Relaxed surfaces of B6Nb4S2In (P-6m2)

Miller indices refer to the conventional cell with roughly a = 3.1 Å, c = 19.0 Å. A slab's termination, or an adsorbate's site, needn't be the most stable one. Unless it was free, the lattice is the bulk crystal's, which may come from another functional.

A (0001) slab (6 B, 1 In, 4 Nb and 2 S atoms), relaxed in r2SCAN with the first 7 atoms held:
13
Lattice="3.1589 0 0 -1.5795 2.7357 0 0 0 30.7795" pbc="T T F"
Nb 0 0 12.284
B 1.579 0.912 13.927
B 0 1.824 13.927
Nb 0 0 15.569
B 1.579 0.912 17.19
B 0 1.824 17.238
Nb 0 0 18.81
S 0 1.824 7.395
Nb 0 0 9.046
B 0 1.824 10.631
B 1.579 0.912 10.653
S 0 1.824 20.465
In 0 1.824 23.216

A (10-13) slab (30 B, 5 In, 20 Nb and 10 S atoms), relaxed in r2SCAN with the first 26 atoms held:
65
Lattice="3.1589 0 0 1.5795 20.6285 0 0 0 28.6421" pbc="T T F"
B 1.579 17.726 12.14
Nb 3.159 15.856 12.323
Nb 3.159 2.304 12.41
B 1.579 13.962 12.496
B 1.579 0.498 12.621
In 3.159 7.23 12.558
B 3.159 0.092 13.438
B 3.159 13.644 13.352
Nb 1.579 11.794 13.544
Nb 3.159 18.87 13.63
S 3.159 9.915 13.722
B 1.579 17 13.813
S 1.579 3.457 13.904
B 3.159 16.638 14.65
Nb 1.579 14.768 14.833
Nb 1.579 1.215 14.92
B 3.159 12.874 15.006
In 1.579 6.142 15.068
B 1.579 20.038 15.131
B 1.579 12.555 15.861
B 3.159 19.632 15.948
Nb 3.159 10.706 16.053
Nb 1.579 17.782 16.14
S 1.579 8.826 16.232
B 3.159 15.912 16.323
S 3.159 2.369 16.414
Nb 3.159 3.962 7.283
B 1.579 2.3 7.536
B 3.159 1.884 8.098
S 1.579 5.49 8.331
Nb 1.579 0.277 8.764
B 1.579 19.101 8.927
B 3.159 18.638 9.442
Nb 1.579 3.303 9.712
In 1.579 8.216 9.847
Nb 1.579 16.951 9.956
B 3.159 1.499 10.109
B 3.159 15.12 10.067
B 1.579 14.652 10.547
B 1.579 1.163 10.922
S 1.579 11.113 10.998
Nb 3.159 12.988 11.094
S 3.159 4.497 11.191
Nb 1.579 19.926 11.18
B 3.159 18.08 11.326
B 1.579 15.561 17.15
Nb 3.159 13.7 17.29
Nb 3.159 0.081 17.511
B 1.579 11.852 17.502
In 3.159 4.979 17.585
B 3.159 18.941 17.771
B 3.159 11.52 18.362
B 1.579 18.5 18.387
Nb 3.159 16.672 18.515
Nb 1.579 9.718 18.579
S 1.579 1.015 19.139
S 3.159 7.853 19.123
B 1.579 14.993 19.072
B 3.159 14.518 19.563
Nb 1.579 12.692 19.686
In 1.579 3.509 20.117
B 3.159 11.005 20.192
B 1.579 10.573 20.804
Nb 3.159 8.907 21.27
S 1.579 7.591 22.484

A (11-21) slab (42 B, 7 In, 28 Nb and 14 S atoms), relaxed in r2SCAN with the first 36 atoms held:
91
Lattice="5.4714 0 0 2.7357 18.9914 0 0 0 25.5546" pbc="T T F"
B 3.648 15.345 10.81
B 7.295 15.297 10.806
Nb 5.471 16.961 10.945
B 3.648 18.597 11.082
B 7.295 18.597 11.082
Nb 2.736 1.243 11.218
B 0.912 2.858 11.353
B 4.56 2.906 11.357
Nb 2.736 4.473 11.488
S 4.56 6.12 11.625
In 4.56 9.036 11.869
S 4.56 11.952 12.112
Nb 2.736 13.599 12.249
B 4.56 15.166 12.38
B 6.383 15.214 12.384
Nb 2.736 16.829 12.519
B 4.56 18.466 12.656
B 6.383 18.466 12.656
Nb 5.471 1.111 12.792
B 3.648 2.727 12.927
B 1.824 2.774 12.931
Nb 5.471 4.341 13.062
S 1.824 5.989 13.199
In 1.824 8.905 13.443
S 1.824 11.82 13.686
Nb 5.471 13.468 13.823
B 7.295 15.035 13.954
B 3.648 15.082 13.958
Nb 5.471 16.698 14.093
B 3.648 18.335 14.23
B 7.295 18.335 14.23
Nb 2.736 0.98 14.366
B 0.912 2.595 14.501
B 4.56 2.643 14.505
Nb 2.736 4.21 14.636
S 4.56 5.857 14.773
S 7.29 12.852 6.826
Nb 5.544 14.229 7.559
B 3.645 15.693 7.701
B 7.345 15.78 7.725
S 4.582 6.098 7.922
Nb 5.479 17.277 7.937
B 3.61 18.87 8.024
B 7.334 18.869 8.008
Nb 2.745 1.458 8.213
B 4.611 3.022 8.26
B 0.91 3.087 8.254
Nb 2.787 4.5 8.377
In 4.564 8.673 8.686
S 4.568 12.346 8.729
Nb 2.689 13.934 8.953
B 6.388 15.543 9.241
B 4.543 15.509 9.255
Nb 2.749 17.118 9.415
B 4.561 18.733 9.536
B 6.391 18.733 9.534
Nb 5.485 1.37 9.679
B 3.653 2.943 9.794
B 1.809 2.974 9.818
Nb 5.438 4.581 9.84
S 1.845 6.181 9.873
In 1.804 9.236 9.979
S 1.836 12.099 10.41
Nb 5.48 13.729 10.593
In 4.513 8.804 15.056
S 4.581 11.75 15.446
Nb 2.711 13.374 15.46
B 4.547 14.972 15.491
B 6.391 15.004 15.52
Nb 2.748 16.575 15.637
B 4.558 18.206 15.774
B 6.39 18.206 15.775
Nb 5.484 0.845 15.909
B 1.805 2.45 16.029
B 3.654 2.411 16.053
Nb 5.431 4.031 16.267
S 1.839 5.633 16.512
In 1.579 9.45 16.659
Nb 5.52 13.454 16.932
B 3.651 14.858 17.059
B 7.35 14.918 17.056
Nb 5.481 16.49 17.095
B 3.611 18.079 17.287
B 7.33 18.079 17.301
Nb 2.743 0.688 17.361
S 1.879 11.885 17.452
B 4.613 2.243 17.587
B 0.911 2.302 17.596
Nb 2.778 3.698 17.702
In 3.516 7.478 17.773
S 4.561 5.227 18.458

A (11-22) slab (42 B, 7 In, 28 Nb and 14 S atoms), relaxed in r2SCAN:
91
Lattice="5.4714 0 0 0 19.1874 0 0 0 26.2798" pbc="T T F"
S 1.807 12.852 6.791
Nb 0.078 14.186 7.655
B 3.642 15.618 7.955
B 1.873 15.698 7.981
In 4.512 9.293 8.433
Nb 0.003 17.167 8.361
S 4.558 12.157 8.616
B 1.863 18.74 8.598
B 3.611 18.74 8.613
Nb 0.009 1.099 8.947
Nb 2.672 13.719 9.004
B 1.877 2.644 9.126
B 3.652 2.707 9.126
S 1.835 5.765 9.065
Nb 0.059 4.113 9.371
B 0.916 15.313 9.467
B 4.541 15.263 9.474
In 1.773 8.4 9.768
Nb 2.75 16.854 9.808
B 0.919 18.454 10.103
B 4.562 18.455 10.109
S 1.831 11.744 10.27
Nb 2.75 0.882 10.398
B 0.92 2.43 10.649
Nb 0.017 13.352 10.605
B 4.545 2.467 10.678
Nb 2.699 4.066 10.826
S 4.568 5.67 10.99
B 1.82 14.901 10.988
B 3.637 14.905 10.98
Nb 0.001 16.537 11.33
In 4.517 8.518 11.569
B 1.821 18.171 11.636
B 3.645 18.17 11.639
Nb 0.002 0.617 11.941
S 4.568 11.443 11.938
B 1.82 2.264 12.22
B 3.638 2.256 12.208
Nb 2.723 13.045 12.228
Nb 0.007 3.839 12.421
B 0.905 14.604 12.524
B 4.558 14.589 12.521
S 1.829 5.455 12.694
Nb 2.743 16.233 12.834
In 1.789 8.294 13.14
B 0.92 17.887 13.14
B 4.544 17.887 13.14
Nb 2.743 0.354 13.446
S 1.829 11.132 13.586
B 0.905 1.983 13.756
B 4.558 1.998 13.759
Nb 0.007 12.748 13.859
Nb 2.723 3.542 14.052
B 1.82 14.323 14.06
B 3.638 14.331 14.072
S 4.568 5.144 14.342
Nb 0.002 15.97 14.339
B 1.821 17.604 14.643
B 3.645 17.605 14.641
In 4.517 8.069 14.711
Nb 0.001 0.05 14.949
B 1.82 1.686 15.292
B 3.637 1.682 15.3
S 4.568 10.917 15.29
Nb 2.699 12.522 15.454
B 4.545 14.12 15.602
B 0.92 14.158 15.631
Nb 0.017 3.235 15.674
Nb 2.75 15.705 15.882
S 1.831 4.843 16.01
B 0.919 17.32 16.177
B 4.562 17.32 16.171
In 1.773 8.188 16.511
Nb 2.75 18.92 16.472
B 0.916 1.274 16.812
B 4.541 1.324 16.805
Nb 0.059 12.475 16.909
S 1.835 10.822 17.215
B 1.877 13.943 17.154
B 3.652 13.88 17.153
Nb 2.672 2.868 17.276
Nb 0.009 15.488 17.333
S 4.558 4.43 17.664
B 1.863 17.035 17.682
B 3.611 17.035 17.667
In 4.512 7.294 17.847
Nb 0.003 18.607 17.919
B 1.873 0.889 18.299
B 3.642 0.969 18.325
Nb 0.078 2.401 18.624
S 1.807 3.735 19.489

A (11-20) slab (42 B, 7 In, 28 Nb and 14 S atoms), relaxed in r2SCAN:
91
Lattice="5.4714 0 0 0 18.9256 0 0 0 24.2568" pbc="T T F"
S 1.798 6.221 6.876
S 1.798 12.704 6.876
In 1.808 9.463 7.255
B 3.646 3.202 7.447
Nb 0.07 4.655 7.429
Nb 0.07 14.271 7.429
B 3.646 15.723 7.447
B 1.862 0 7.504
B 3.608 0 7.52
B 1.873 3.127 7.459
B 1.873 15.798 7.459
Nb 0.003 1.592 7.563
Nb 0.003 17.334 7.563
S 4.559 6.469 8.743
S 4.559 12.456 8.743
Nb 2.682 4.867 8.843
In 4.557 9.463 8.779
Nb 2.682 14.059 8.843
B 0.917 0 9.036
B 4.561 0 9.042
Nb 2.748 1.637 9.035
B 0.916 3.211 8.993
B 4.542 3.256 9.011
B 0.916 15.714 8.993
B 4.542 15.669 9.011
Nb 2.748 17.288 9.035
S 1.826 6.566 10.449
S 1.826 12.36 10.449
Nb 0.005 4.926 10.473
In 1.811 9.463 10.541
Nb 0.005 14 10.473
B 1.82 0 10.597
B 3.644 0 10.599
Nb 0.001 1.662 10.597
B 1.818 3.336 10.565
B 3.635 3.326 10.555
B 1.818 15.589 10.565
B 3.635 15.6 10.555
Nb 0.001 17.264 10.597
B 0.917 0 12.128
B 4.542 0 12.128
Nb 2.743 1.683 12.128
B 0.902 3.341 12.128
B 4.556 3.356 12.128
Nb 2.721 4.927 12.128
S 4.564 6.555 12.128
In 4.54 9.463 12.128
S 4.564 12.371 12.128
Nb 2.721 13.999 12.128
B 0.902 15.585 12.128
B 4.556 15.57 12.128
Nb 2.743 17.243 12.128
B 1.82 0 13.66
B 3.644 0 13.658
Nb 0.001 1.662 13.659
B 1.818 3.336 13.692
B 3.635 3.326 13.702
In 1.811 9.463 13.716
B 1.818 15.589 13.692
B 3.635 15.6 13.702
Nb 0.001 17.264 13.659
Nb 0.005 4.926 13.784
S 1.826 6.566 13.808
S 1.826 12.36 13.808
Nb 0.005 14 13.784
B 0.917 0 15.221
B 4.561 0 15.215
Nb 2.748 1.637 15.222
B 4.542 3.256 15.246
B 4.542 15.669 15.246
Nb 2.748 17.288 15.222
B 0.916 3.211 15.264
B 0.916 15.714 15.264
Nb 2.682 4.867 15.413
Nb 2.682 14.059 15.413
S 4.559 6.469 15.514
In 4.557 9.463 15.477
S 4.559 12.456 15.514
B 3.608 0 16.737
Nb 0.003 1.592 16.694
Nb 0.003 17.334 16.694
B 1.862 0 16.752
B 1.873 3.127 16.798
B 3.646 3.202 16.81
Nb 0.07 4.655 16.828
Nb 0.07 14.271 16.828
B 3.646 15.723 16.81
B 1.873 15.798 16.798
In 1.808 9.463 17.001
S 1.798 6.221 17.381
S 1.798 12.704 17.381

A (11-23) slab (42 B, 7 In, 28 Nb and 14 S atoms), relaxed in r2SCAN with the first 34 atoms held:
91
Lattice="5.4714 0 0 2.7357 19.5097 0 0 0 27.1482" pbc="T T F"
Nb 5.471 15.998 11.643
Nb 5.471 3.203 11.696
S 4.56 10.867 11.987
B 3.648 17.592 12.042
B 7.295 17.592 12.042
S 1.824 4.807 12.097
Nb 2.736 12.471 12.388
Nb 5.471 19.185 12.441
B 0.912 1.248 12.835
B 4.56 1.294 12.846
In 1.824 7.645 12.808
B 4.56 13.996 12.77
B 6.383 14.042 12.781
Nb 2.736 2.819 13.228
Nb 2.736 15.615 13.175
S 1.824 10.483 13.519
S 4.56 4.423 13.63
B 4.56 17.208 13.574
B 6.383 17.208 13.574
Nb 5.471 12.087 13.92
Nb 2.736 18.801 13.973
In 4.56 7.261 14.34
B 7.295 13.612 14.302
B 3.648 13.659 14.314
B 1.824 0.911 14.378
B 3.648 0.864 14.367
Nb 5.471 15.231 14.707
Nb 5.471 2.436 14.76
S 4.56 10.1 15.051
B 3.648 16.824 15.106
B 7.295 16.824 15.106
S 1.824 4.039 15.162
Nb 2.736 11.703 15.452
Nb 5.471 18.418 15.505
S 1.82 12.643 6.901
Nb 5.537 13.857 7.858
B 3.642 15.279 8.236
B 7.343 15.363 8.275
S 4.565 11.812 8.71
Nb 5.478 16.806 8.725
B 3.611 18.37 9.072
B 7.337 18.372 9.055
Nb 2.686 13.339 9.187
Nb 2.747 0.403 9.519
In 1.785 8.545 9.713
B 4.541 14.845 9.738
B 6.385 14.879 9.729
B 0.919 2.02 9.837
B 4.617 1.962 9.84
S 4.581 5.064 10.094
Nb 2.749 16.41 10.158
Nb 2.79 3.412 10.25
S 1.832 11.287 10.335
B 4.564 17.987 10.538
B 6.391 17.987 10.534
Nb 5.471 12.869 10.776
Nb 0.015 0.067 10.941
In 4.52 7.623 10.976
B 3.638 14.403 11.234
B 7.29 14.394 11.243
B 1.82 1.624 11.349
B 3.663 1.599 11.319
B 4.556 13.283 15.8
B 6.399 13.306 15.83
B 0.903 0.503 15.913
B 4.558 0.514 15.905
In 1.792 7.348 15.992
Nb 2.749 14.837 16.21
Nb 2.742 2.037 16.364
B 4.562 16.429 16.609
B 6.39 16.43 16.613
S 4.565 3.621 16.809
Nb 5.526 11.496 16.898
S 1.846 9.822 17.047
Nb 2.751 18.011 16.993
B 1.882 12.939 17.311
B 3.657 12.884 17.312
B 3.651 0.019 17.413
B 1.805 0.069 17.408
In 4.55 6.308 17.435
Nb 5.482 14.503 17.628
Nb 5.41 1.576 17.969
B 3.612 16.047 18.078
B 7.335 16.047 18.093
S 1.825 3.107 18.43
Nb 5.476 17.614 18.422
B 3.644 19.144 18.911
B 7.343 19.06 18.88
In 1.825 5.902 18.955
Nb 2.813 1.04 19.285
S 4.548 2.331 20.218
